Relaxed surfaces of CsAsSeS5 (P1)

Miller indices refer to the conventional cell with roughly a = 5.8 Å, b = 8.1 Å, c = 10.9 Å, alpha = 104.1°, beta = 96.6°, gamma = 104.1°. A slab's termination, or an adsorbate's site, needn't be the most stable one. Unless it was free, the lattice is the bulk crystal's, which may come from another functional.

A (01-2) slab (6 As, 6 Cs, 30 S and 6 Se atoms), relaxed in r2SCAN+rVV10 with the first 27 atoms held:
48
Lattice="5.8207 0 0 -0.554 16.3526 0 0 0 33.7229" pbc="T T F"
S 1.501 3.816 12.853
S 4.838 15.719 13.02
Cs 3.258 10.264 13.172
As 1.619 5.904 13.865
S 3.936 5.93 14.264
S 0.864 2.643 14.421
S 4.625 2.752 14.353
S 0.308 12.318 14.502
S 0.368 9.04 15.281
S 4.148 4.353 15.569
Cs 1.929 15.495 15.611
As 0.38 11.132 16.288
Se 3.236 7.914 16.649
S 2.681 11.219 16.697
Se 5.557 7.735 16.961
S 5.429 1.017 17.069
S 4.755 14.096 17.835
S 2.825 9.647 18.002
Cs 1.245 4.192 18.154
As 4.873 16.184 18.847
S 1.37 16.21 19.246
S 2.059 13.032 19.335
S 4.119 12.923 19.403
S 4.116 6.245 19.484
S 4.176 2.967 20.263
Cs -0.083 9.422 20.593
S 1.582 14.633 20.551
Cs -0.549 16.292 8.553
S 2.973 1.918 9.305
S 2.331 15.025 10.139
Cs 4.459 4.841 11.046
As 2.894 0.769 11.141
S 5.168 0.934 11.702
Se 5.186 13.94 11.737
Se 1.77 13.652 11.825
S 1.678 7.02 12.014
As 4.296 5.056 21.289
S 0.783 5.186 21.564
S 2.862 11.057 21.859
Se 3.72 1.705 22.012
Se 1.395 1.877 22.182
S 2.712 7.914 22.948
S 1.079 3.861 23.106
As 2.965 10.079 23.754
S 5.281 10.189 24.089
S 2.17 6.883 24.634
S 0.123 7.019 24.765
S -0.257 8.858 25.616

A (01-2) slab (6 As, 6 Cs, 30 S and 6 Se atoms), relaxed in r2SCAN+rVV10 with the first 27 atoms held:
48
Lattice="5.8207 0 0 -0.554 16.3526 0 0 0 33.7229" pbc="T T F"
S 1.501 3.816 12.853
S 4.838 15.719 13.02
Cs 3.258 10.264 13.172
As 1.619 5.904 13.865
S 3.936 5.93 14.264
S 0.864 2.643 14.421
S 4.625 2.752 14.353
S 0.308 12.318 14.502
S 0.368 9.04 15.281
S 4.148 4.353 15.569
Cs 1.929 15.495 15.611
As 0.38 11.132 16.288
Se 3.236 7.914 16.649
S 2.681 11.219 16.697
Se 5.557 7.735 16.961
S 5.429 1.017 17.069
S 4.755 14.096 17.835
S 2.825 9.647 18.002
Cs 1.245 4.192 18.154
As 4.873 16.184 18.847
S 1.37 16.21 19.246
S 2.059 13.032 19.335
S 4.119 12.923 19.403
S 4.116 6.245 19.484
S 4.176 2.967 20.263
Cs -0.083 9.422 20.593
S 1.582 14.633 20.551
Cs 5.646 0.012 8.517
S 2.868 2.041 9.38
S 2.125 15.176 10.072
Cs 4.475 4.842 11.025
As 2.801 0.842 11.188
S 5.102 0.928 11.684
Se 1.81 13.713 11.708
Se 4.991 13.901 11.806
S 1.68 7.027 12.023
As 4.277 5.057 21.282
S 0.766 5.192 21.583
S 2.871 11.044 21.918
Se 3.702 1.707 22.006
Se 1.376 1.875 22.121
S 2.712 7.874 22.981
S 1.054 3.838 23.094
As 2.985 10.042 23.791
S 5.299 10.146 24.126
S 2.182 6.837 24.661
S 0.133 6.974 24.805
S -0.227 8.819 25.653

A (10-2) slab (6 As, 6 Cs, 30 S and 6 Se atoms), relaxed in r2SCAN+rVV10 with the first 16 atoms held:
48
Lattice="8.1084 0 0 2.5562 13.9396 0 0 0 28.4369" pbc="T T F"
S 5.498 11.824 12.386
Se 7.664 11.409 12.628
S 2.579 10.184 12.77
S 6.024 4.849 13.1
S 3.76 2.538 13.439
Cs 0.012 0.012 13.476
As 4.547 10.103 13.62
S 5.691 3.009 13.976
S 3.636 6.661 14.391
S 5.636 6.217 14.596
S 8.793 5.135 14.912
Se 6.47 13.714 15.004
Cs 8.587 8.805 15.534
S 4.162 11.348 15.562
As 2.665 5.009 15.704
S 6.105 11.771 16.051
S 6.43 7.853 8.147
S 7.401 1.323 8.74
Se 8.462 7.604 8.782
S 8.004 12.691 9.289
S 3.417 6.852 9.471
Cs 3.989 10.303 9.527
As 5.456 6.289 9.611
S 9.975 13.445 9.624
S 4.781 2.837 10.055
S 6.819 2.684 10.185
Se 8.151 10.793 10.358
S 2 1.249 10.896
S 8.128 7.84 11.16
S 6.125 7.837 11.309
As 4.035 1.185 11.518
Cs 1.644 4.688 11.473
S 1.481 1.581 16.59
S 6.746 -0.001 17.025
Se 3.651 1.32 17.014
S 4.845 8.406 17.301
Cs 6.755 3.535 17.578
S 2.399 6.3 17.802
As 3.171 13.853 17.9
S 4.389 6.608 18.217
S 2.49 10.17 18.629
S 4.519 9.789 18.777
S 7.726 8.705 19.168
Se 3.38 2.732 19.434
Cs 7.173 12.7 19.425
As 1.613 8.294 19.568
S 0.283 1.135 19.848
S 2.228 1.232 20.558

A (010) slab (4 As, 4 Cs, 20 S and 4 Se atoms), relaxed in r2SCAN+rVV10 with the first 16 atoms held:
32
Lattice="5.8207 0 0 1.2418 10.816 0 0 0 32.7458" pbc="T T F"
S 2.613 8.977 13.067
Cs 3.812 2.222 13.22
S 4.673 8.996 13.194
As 0.934 5.43 13.632
S 3.235 5.841 13.712
S 0.922 3.688 15.168
S 3.379 6.431 15.667
S 3.416 10.803 15.722
Se 3.79 4.51 16.738
Cs 6.291 8.731 16.882
Se 6.111 4.728 17.024
As 2.173 1.164 17.506
S 4.49 1.542 17.637
S 3.296 10.236 19.036
S 4.67 6.473 19.377
S 4.702 2.13 19.598
S 5.571 8.395 8.234
Cs 2.546 6.755 9.702
As 5.455 9.714 9.881
S 1.949 10.325 10.124
S 5.367 8.043 11.519
S 0.942 4.213 11.864
S 2.102 10.756 12.118
Cs 1.793 4.444 20.422
S 1.446 0.397 20.742
S 5.211 0.45 20.694
As 4.756 7.527 21.256
S 1.254 7.83 21.35
S 4.553 5.583 22.507
S 1.56 8.49 23.269
Se 4.157 6.334 24.54
Se 1.838 6.7 24.532

A (12-3) slab (10 As, 10 Cs, 50 S and 10 Se atoms), relaxed in r2SCAN+rVV10 with the first 43 atoms held:
80
Lattice="11.7085 0 0 -0.2189 15.7505 0 0 0 32.3119" pbc="T T F"
S 6.188 13.752 12.837
S 9.896 13.584 13.062
S 4.161 13.543 13.174
S 11.259 7.896 13.333
S 5.457 7.864 13.436
S 6.707 15.481 13.836
S 10.534 3.779 13.995
Cs 8.353 10.135 14.035
Se 0.908 15.583 13.961
S 4.78 3.681 14.076
Cs 2.566 10.124 14.126
S 7.978 6.291 15.012
S 2.11 6.474 15
Se 1.87 3.044 15.19
As 11.556 6.94 15.23
As 5.74 6.847 15.294
S 7.683 3.065 15.408
S 11.391 2.898 15.633
S 5.656 2.856 15.746
S 0.826 12.96 15.904
S 6.733 12.928 16.007
S 8.202 4.794 16.408
Se 2.403 4.896 16.532
S 6.056 8.744 16.647
S 0.102 8.843 16.566
Cs 9.629 15.199 16.606
Cs 3.842 15.188 16.698
S 9.254 11.355 17.583
S 3.386 11.537 17.571
Se 3.146 8.108 17.761
As 1.123 12.004 17.801
As 7.016 11.911 17.866
S 8.959 8.129 17.979
S 0.958 7.961 18.204
S 6.932 7.919 18.317
S 2.321 2.273 18.476
S 8.227 2.241 18.579
S 9.478 9.858 18.979
Se 3.679 9.96 19.104
S 1.377 13.907 19.138
Cs 11.124 4.512 19.178
S 7.332 13.808 19.219
Cs 5.337 4.501 19.269
S 8.506 13.924 8.176
S 2.677 13.898 8.325
S 11.211 12.419 8.964
Cs 0.015 0.106 9.115
Cs 5.677 15.63 9.235
As 9.061 12.678 9.82
As 3.071 12.558 9.91
Se 0.888 11.368 10.327
S 10.191 3.079 10.717
S 4.382 3.003 10.805
S 9.125 14.436 11.353
S 3.222 14.303 11.51
Cs 7.305 4.911 11.842
Cs 1.41 4.998 11.825
S 0.903 1.418 12.412
S 6.754 1.25 12.451
As 10.353 1.942 12.537
As 4.504 1.854 12.61
Se 0.386 13.683 12.652
S 4.758 0.708 20.001
S 10.568 0.698 20.284
As 2.565 1.099 20.253
As 8.372 1.401 20.558
S 1.991 13.121 20.933
Se 4.201 13.095 20.913
S 10.079 13.229 20.933
S 8.029 13.063 20.999
S 8.693 3.496 21.55
S 1.865 3.984 21.569
S 10.575 15.044 21.769
Se 4.819 15.182 21.785
S 3.172 2.568 22.456
Se 5.213 3.132 22.552
S 1.206 5.278 23.002
S 8.995 3.141 23.546
S 10.979 2.591 23.774
S 0.386 4.101 24.534
